Relaxed surfaces of BaSr4Ti5O15 (P4/mmm)

Miller indices refer to the conventional cell with roughly a = 4.0 Å, c = 19.8 Å. A slab's termination, or an adsorbate's site, needn't be the most stable one. Unless it was free, the lattice is the bulk crystal's, which may come from another functional.

A (001) slab (1 Ba, 15 O, 4 Sr and 5 Ti atoms), relaxed in r2SCAN with the first 10 atoms held:
25
Lattice="3.9248 0 0 0 3.9248 0 0 0 33.3984" pbc="T T F"
Sr 0 0 13.738
O 1.962 1.962 13.738
O 1.962 0 15.686
O 0 1.962 15.686
Ti 1.962 1.962 15.686
Sr 0 0 17.635
O 1.962 1.962 17.634
O 1.962 0 19.581
O 0 1.962 19.581
Ti 1.962 1.962 19.582
O 1.962 0 7.925
O 0 1.962 7.925
Ti 1.962 1.962 8.007
Sr 0 0 9.711
O 1.962 1.962 9.838
O 1.962 0 11.801
O 0 1.962 11.801
Ti 1.962 1.962 11.815
Sr 0 0 21.494
O 1.962 1.962 21.525
O 1.962 0 23.473
O 0 1.962 23.473
Ti 1.962 1.962 23.513
Ba 0 0 25.416
O 1.962 1.962 25.447

A (001) slab (2 Ba, 30 O, 8 Sr and 10 Ti atoms), relaxed in r2SCAN with the first 26 atoms held:
50
Lattice="3.9248 0 0 0 7.8496 0 0 0 35.4243" pbc="T T F"
O 1.962 0 13.817
O 0 1.962 13.817
Ti 1.962 1.962 13.817
O 1.962 3.925 13.817
O 0 5.887 13.817
Ti 1.962 5.887 13.817
Sr 0 0 15.764
O 1.962 1.962 15.764
Sr 0 3.925 15.764
O 1.962 5.887 15.764
O 1.962 0 17.712
O 0 1.962 17.712
Ti 1.962 1.962 17.712
O 1.962 3.925 17.712
O 0 5.887 17.712
Ti 1.962 5.887 17.712
Sr 0 0 19.66
O 1.962 1.962 19.66
Sr 0 3.925 19.66
O 1.962 5.887 19.66
O 1.962 0 21.607
O 0 1.962 21.607
Ti 1.962 1.962 21.607
O 1.962 3.925 21.607
O 0 5.887 21.607
Ti 1.962 5.887 21.607
O 1.962 6.02 7.945
Ba 0 7.629 7.965
O 1.962 0.127 9.734
O 0 1.961 9.719
Ti 1.962 5.72 9.71
O 1.962 3.896 9.99
O 0 5.967 9.953
Ti 1.962 1.975 10.056
O 1.962 1.909 11.842
Sr 0 4.057 11.817
Sr 0 7.713 11.844
O 1.962 5.928 11.885
O 1.962 2.003 23.539
Sr 0 0.132 23.607
Sr 0 3.789 23.581
O 1.962 5.834 23.582
Ti 1.962 5.899 25.368
O 1.962 7.821 25.434
O 0 2.042 25.471
Ti 1.962 1.795 25.714
O 1.962 4.051 25.691
O 0 5.886 25.706
O 1.962 2.095 27.479
Ba 0 3.704 27.46

A (100) slab (3 Ba, 45 O, 12 Sr and 15 Ti atoms), relaxed in r2SCAN with the first 25 atoms held:
75
Lattice="3.9248 0 0 0 19.6243 0 0 0 25.612" pbc="T T F"
Ba 0 0 11.825
O 1.962 2.051 11.825
Sr 0 3.97 11.825
O 1.962 5.917 11.825
Sr 0 7.864 11.825
O 1.962 9.812 11.825
Sr 0 11.76 11.825
O 1.962 13.707 11.825
Sr 0 15.654 11.825
O 1.962 17.573 11.825
O 1.962 0 13.787
Ti 1.962 2.026 13.787
O 0 2.051 13.787
O 1.962 3.967 13.787
O 0 5.917 13.787
Ti 1.962 5.917 13.787
O 1.962 7.864 13.787
O 0 9.812 13.787
Ti 1.962 9.812 13.787
O 1.962 11.76 13.787
O 0 13.707 13.787
Ti 1.962 13.707 13.787
O 1.962 15.657 13.787
O 0 17.573 13.787
Ti 1.962 17.598 13.787
Ba 0 0 7.884
O 1.962 2.091 7.873
O 1.962 5.924 7.905
O 1.962 9.812 7.906
O 1.962 13.701 7.905
O 1.962 17.534 7.873
Sr 0 3.992 8.104
Sr 0 7.867 8.112
Sr 0 11.758 8.112
Sr 0 15.632 8.104
O 1.962 0 9.747
O 0 2.024 9.805
Ti 1.962 2.013 9.772
O 1.962 3.963 9.847
O 0 5.916 9.849
Ti 1.962 5.914 9.818
O 0 9.812 9.848
Ti 1.962 9.812 9.816
O 0 13.708 9.849
Ti 1.962 13.71 9.818
O 1.962 15.661 9.847
O 0 17.601 9.805
Ti 1.962 17.612 9.772
O 1.962 7.864 9.853
O 1.962 11.761 9.853
O 1.962 2.034 15.791
O 1.962 5.904 15.764
O 1.962 9.812 15.76
O 1.962 13.72 15.764
O 1.962 17.59 15.791
Ba 0 0 15.855
Sr 0 3.952 15.906
Sr 0 7.859 15.886
Sr 0 11.765 15.886
Sr 0 15.673 15.906
Ti 1.962 1.996 17.64
Ti 1.962 5.906 17.601
Ti 1.962 9.812 17.596
Ti 1.962 13.719 17.601
Ti 1.962 17.629 17.64
O 1.962 0 17.746
O 0 2.015 17.749
O 1.962 3.956 17.71
O 0 5.909 17.671
O 1.962 7.86 17.687
O 0 9.812 17.668
O 1.962 11.764 17.687
O 0 13.715 17.671
O 1.962 15.668 17.71
O 0 17.61 17.749

A (101) slab (3 Ba, 45 O, 12 Sr and 15 Ti atoms), relaxed in r2SCAN with the first 27 atoms held:
75
Lattice="3.9248 0 0 0 20.0129 0 0 0 27.3457" pbc="T T F"
O 1.962 8.852 11.749
O 1.962 18.858 11.749
Ti 1.962 0.832 12.146
Sr 0 10.762 12.131
O 0 0.857 12.151
O 1.962 2.736 12.527
O 1.962 12.671 12.512
O 0 4.648 12.909
Ti 1.962 4.647 12.909
Sr 0 14.581 12.894
O 1.962 6.557 13.291
O 1.962 16.462 13.271
O 0 8.467 13.673
Ti 1.962 8.467 13.673
Ba 0 18.474 13.673
O 1.962 0.472 14.075
O 1.962 10.377 14.055
O 0 12.286 14.437
Ti 1.962 12.287 14.437
Sr 0 2.353 14.451
O 1.962 4.263 14.833
O 1.962 14.198 14.819
Sr 0 6.172 15.215
O 0 16.077 15.195
Ti 1.962 16.102 15.2
O 1.962 8.082 15.597
O 1.962 18.089 15.597
O 1.962 10.008 7.942
O 0 1.347 8.004
Ti 1.962 1.775 8.343
Sr 0 11.492 8.39
O 1.962 3.466 8.592
O 1.962 13.49 8.684
O 0 5.343 9.073
Ti 1.962 5.521 9.206
Sr 0 15.228 9.236
O 1.962 7.281 9.444
O 1.962 17.222 9.42
Ti 1.962 9.296 9.545
O 0 9.319 9.82
Ba 0 19.07 9.793
O 1.962 1.197 10.05
O 1.962 11.166 10.261
Ti 1.962 13.004 10.519
Sr 0 3.236 10.646
O 0 13.086 10.589
O 1.962 4.963 10.944
O 1.962 14.978 10.987
Sr 0 7.211 11.309
Ti 1.962 16.82 11.295
O 0 16.852 11.328
O 0 0.104 16.006
Sr 0 10.087 16.007
Ti 1.962 19.92 16.079
O 1.962 1.996 16.334
O 1.962 11.851 16.363
O 0 3.881 16.725
Ti 1.962 3.772 16.788
Sr 0 13.831 16.82
O 1.962 15.648 17.124
O 1.962 5.782 17.338
Ti 1.962 7.805 17.398
O 0 7.52 17.657
O 1.962 9.489 17.949
O 1.962 19.87 17.92
Ba 0 17.71 17.99
Sr 0 1.53 18.085
O 0 11.382 18.187
Ti 1.962 11.561 18.191
O 1.962 3.458 18.671
Sr 0 5.225 18.73
O 1.962 13.236 18.746
O 0 15.136 18.965
Ti 1.962 15.296 18.981
O 1.962 16.948 19.551

A (201) slab (6 Ba, 90 O, 24 Sr and 30 Ti atoms), relaxed in r2SCAN with the first 65 atoms held:
150
Lattice="3.9248 0 0 0 39.4444 0 0 0 29.2645" pbc="T T F"
O 1.962 3.362 12.2
Sr 0 23.087 12.2
O 0 5.302 12.394
Ti 1.962 5.302 12.394
O 1.962 25.024 12.394
O 1.962 7.239 12.588
Sr 0 26.961 12.588
O 0 9.178 12.782
Ti 1.962 9.178 12.782
O 1.962 28.9 12.782
O 1.962 11.116 12.975
Sr 0 30.838 12.975
O 0 13.053 13.169
Ti 1.962 13.054 13.169
O 1.962 32.775 13.169
O 1.962 14.993 13.363
Sr 0 34.713 13.363
O 0 16.9 13.554
Ti 1.962 16.925 13.556
O 1.962 36.622 13.554
O 1.962 18.941 13.758
Ba 0 38.663 13.758
O 1.962 1.26 13.962
O 0 20.982 13.962
Ti 1.962 20.957 13.96
Sr 0 3.169 14.153
O 1.962 22.889 14.153
O 1.962 5.107 14.347
O 0 24.829 14.347
Ti 1.962 24.829 14.347
Sr 0 7.044 14.54
O 1.962 26.766 14.54
O 1.962 8.982 14.734
O 0 28.705 14.734
Ti 1.962 28.705 14.734
Sr 0 10.921 14.928
O 1.962 30.643 14.928
O 1.962 12.858 15.122
O 0 32.58 15.122
Ti 1.962 32.581 15.122
Sr 0 14.796 15.316
O 1.962 34.52 15.316
O 1.962 16.705 15.507
O 0 36.427 15.507
Ti 1.962 36.452 15.509
Ba 0 18.746 15.711
O 1.962 38.468 15.711
Ti 1.962 1.04 15.912
O 0 1.065 15.915
O 1.962 20.787 15.915
O 1.962 2.971 16.105
Sr 0 22.696 16.106
O 0 4.912 16.299
Ti 1.962 4.911 16.299
O 1.962 24.634 16.299
O 1.962 6.849 16.493
Sr 0 26.571 16.493
O 0 8.787 16.687
Ti 1.962 8.787 16.687
O 1.962 28.509 16.687
O 1.962 10.726 16.881
Sr 0 30.448 16.881
O 0 12.663 17.074
Ti 1.962 12.663 17.075
O 1.962 32.385 17.074
O 1.962 0.067 7.954
O 0 1.973 8.136
Ti 1.962 1.813 8.169
O 1.962 3.912 8.281
Ti 1.962 5.67 8.595
O 0 5.817 8.564
O 1.962 7.751 8.685
O 0 9.666 8.944
Ti 1.962 9.525 8.985
O 1.962 11.609 9.084
O 0 13.53 9.325
Ti 1.962 13.394 9.369
O 1.962 15.484 9.446
O 0 17.407 9.613
Ba 0 39.057 9.589
Ti 1.962 17.273 9.714
O 1.962 19.476 9.838
O 1.962 1.724 10.058
Sr 0 3.585 10.125
Ti 1.962 21.291 10.144
O 0 21.433 10.096
O 1.962 23.359 10.249
O 1.962 5.554 10.447
Sr 0 7.443 10.526
O 0 25.285 10.537
Ti 1.962 25.144 10.551
O 1.962 27.227 10.655
O 1.962 9.417 10.833
Sr 0 11.318 10.906
Ti 1.962 29.01 10.939
O 0 29.158 10.921
O 1.962 31.102 11.045
O 1.962 13.294 11.216
Sr 0 15.21 11.278
Ti 1.962 32.88 11.326
O 0 33.037 11.306
O 1.962 34.973 11.44
O 0 36.91 11.481
O 1.962 17.129 11.566
Ba 0 19.156 11.695
Ti 1.962 36.751 11.721
O 1.962 38.836 11.674
O 0 1.413 11.998
Ti 1.962 1.406 11.967
O 1.962 21.203 12.014
Sr 0 34.343 17.211
O 1.962 14.622 17.256
O 0 16.544 17.52
Ti 1.962 16.509 17.545
O 1.962 36.343 17.46
Ba 0 38.341 17.661
O 1.962 0.906 17.835
Sr 0 2.801 17.835
O 1.962 18.56 17.778
Ti 1.962 20.507 17.944
O 0 20.572 17.919
O 1.962 22.503 18.073
O 1.962 4.748 18.221
Sr 0 6.643 18.222
O 0 24.443 18.264
Ti 1.962 24.391 18.294
O 1.962 26.376 18.452
O 1.962 8.631 18.61
Sr 0 10.5 18.607
O 0 28.306 18.651
Ti 1.962 28.261 18.683
O 1.962 30.239 18.829
O 1.962 12.517 18.996
Sr 0 14.349 19.015
O 0 32.163 19.046
Ti 1.962 32.115 19.069
O 1.962 34.101 19.069
O 1.962 16.284 19.43
O 0 36.171 19.458
Ba 0 18.316 19.63
Ti 1.962 35.831 19.571
O 1.962 20.45 19.849
Sr 0 22.304 19.809
O 1.962 24.272 20.203
Sr 0 26.153 20.189
O 1.962 28.137 20.588
Sr 0 30.018 20.576
O 1.962 31.99 20.962
Sr 0 33.86 21.086
O 1.962 35.409 21.294
